Relaxed surfaces of BaPt (P63/mmc)

Miller indices refer to the conventional cell with roughly a = 5.1 Å, c = 5.4 Å. A slab's termination, or an adsorbate's site, needn't be the most stable one. Unless it was free, the lattice is the bulk crystal's, which may come from another functional.

A (11-20) slab (8 Ba and 8 Pt atoms), relaxed in RPBE with the first 8 atoms held:
16
Lattice="5.5532 0 0 0 8.9714 0 0 0 23.5694" pbc="T T F"
Ba 1.388 1.495 10.49
Pt 0 4.486 10.49
Pt 2.777 4.486 10.49
Ba 4.165 7.476 10.49
Pt 0 0 13.08
Pt 2.777 0 13.08
Ba 4.165 2.99 13.08
Ba 1.388 5.981 13.08
Ba 4.165 2.748 7.905
Ba 1.388 6.223 7.905
Pt 0 0 8.079
Pt 2.777 0 8.079
Pt 0 4.486 15.49
Pt 2.777 4.486 15.49
Ba 1.388 1.737 15.665
Ba 4.165 7.234 15.665

A (11-20) slab (8 Ba and 8 Pt atoms), relaxed in RPBE with the first 8 atoms held:
16
Lattice="5.5532 0 0 0 8.9714 0 0 0 23.5694" pbc="T T F"
Ba 4.165 2.748 6.655
Ba 1.388 6.223 6.655
Pt 0 0 6.829
Pt 2.777 0 6.829
Ba 1.388 1.495 9.24
Pt 0 4.486 9.24
Pt 2.777 4.486 9.24
Ba 4.165 7.476 9.24
Ba 4.165 2.96 11.779
Ba 1.388 6.011 11.779
Pt 0 0 12.079
Pt 2.777 0 12.079
Pt 0 4.486 14.18
Pt 2.777 4.486 14.18
Ba 1.388 1.771 14.517
Ba 4.165 7.2 14.517

A (11-20) slab with H added as an adsorbate (16 Ba, 1 H and 16 Pt atoms), relaxed in RPBE with the first 16 atoms held:
33
Lattice="5.5532 8.9714 0 -5.5532 8.9714 0 0 0 23.5694" pbc="T T F"
Ba -1.388 2.748 6.655
Ba 1.388 6.223 6.655
Ba -1.388 11.72 6.655
Ba 1.388 15.194 6.655
Pt 0 0 6.829
Pt -2.777 8.971 6.829
Pt 0 8.971 6.829
Pt 2.777 8.971 6.829
Pt -2.777 4.486 9.24
Pt 0 4.486 9.24
Pt 2.777 4.486 9.24
Ba -1.388 7.476 9.24
Ba 4.165 7.476 9.24
Ba -4.165 10.467 9.24
Ba 1.388 10.467 9.24
Pt 0 13.457 9.24
Ba -1.388 11.923 11.741
Ba 1.417 6.019 11.753
Ba 1.36 14.99 11.753
Ba -1.388 2.96 11.866
Pt 0.001 0.001 12.069
Pt -2.77 8.943 12.063
Pt -0.007 8.943 12.063
Pt 2.776 8.972 12.069
Pt -2.761 13.452 14.148
Pt -0.015 13.452 14.148
Pt 0.114 4.426 14.316
Pt 2.662 13.398 14.316
Ba -1.388 7.096 14.534
Ba 4.165 7.196 14.528
Ba -4.021 10.664 14.527
Ba 1.244 10.664 14.527
H -1.388 3.696 14.852

A (11-20) slab with H added as an adsorbate (16 Ba, 1 H and 16 Pt atoms), relaxed in RPBE with the first 16 atoms held:
33
Lattice="5.5532 8.9714 0 -5.5532 8.9714 0 0 0 23.5694" pbc="T T F"
Ba -1.388 2.748 6.655
Ba 1.388 6.223 6.655
Ba -1.388 11.72 6.655
Ba 1.388 15.194 6.655
Pt 0 0 6.829
Pt -2.777 8.971 6.829
Pt 0 8.971 6.829
Pt 2.777 8.971 6.829
Pt -2.777 4.486 9.24
Pt 0 4.486 9.24
Pt 2.777 4.486 9.24
Ba -1.388 7.476 9.24
Ba 4.165 7.476 9.24
Ba -4.165 10.467 9.24
Ba 1.388 10.467 9.24
Pt 0 13.457 9.24
Ba -1.397 3.001 11.793
Ba 1.387 6.042 11.766
Ba -1.379 11.974 11.792
Ba 1.391 14.989 11.794
Pt 0.03 9.006 12.05
Pt 2.749 9.005 12.039
Pt 5.422 8.969 12.149
Pt -2.642 8.969 12.16
H -4.165 8.617 12.95
Pt -2.776 4.521 14.209
Pt 0.002 4.52 14.197
Pt 2.775 4.523 14.197
Pt 0 13.495 14.209
Ba 1.386 10.758 14.503
Ba -1.335 7.226 14.569
Ba 4.115 7.232 14.56
Ba -4.164 10.816 14.613

A (11-20) slab with CO added as an adsorbate (16 Ba, 1 C, 1 O and 16 Pt atoms), relaxed in RPBE with the first 16 atoms held:
34
Lattice="5.5532 8.9714 0 -5.5532 8.9714 0 0 0 23.5694" pbc="T T F"
Ba -1.388 2.748 6.655
Ba 1.388 6.223 6.655
Ba -1.388 11.72 6.655
Ba 1.388 15.194 6.655
Pt 0 0 6.829
Pt -2.777 8.971 6.829
Pt 0 8.971 6.829
Pt 2.777 8.971 6.829
Pt -2.777 4.486 9.24
Pt 0 4.486 9.24
Pt 2.777 4.486 9.24
Ba -1.388 7.476 9.24
Ba 4.165 7.476 9.24
Ba -4.165 10.467 9.24
Ba 1.388 10.467 9.24
Pt 0 13.457 9.24
Ba 1.325 6.035 11.739
Ba 1.451 15.007 11.739
Ba -1.389 2.941 11.757
Ba -1.388 11.957 11.832
Pt 2.778 8.943 12.066
Pt -2.777 8.999 12.063
Pt 0 8.999 12.063
Pt -0.002 17.914 12.066
Pt -2.749 4.494 14.2
Pt -0.029 4.494 14.2
Pt 2.61 4.464 14.463
Ba 4.164 7.23 14.502
Ba -1.388 7.258 14.512
Pt 0.166 13.435 14.464
Ba -4.261 10.626 14.581
Ba 1.484 10.626 14.582
C -1.389 12.373 15.062
O -1.389 11.214 15.541
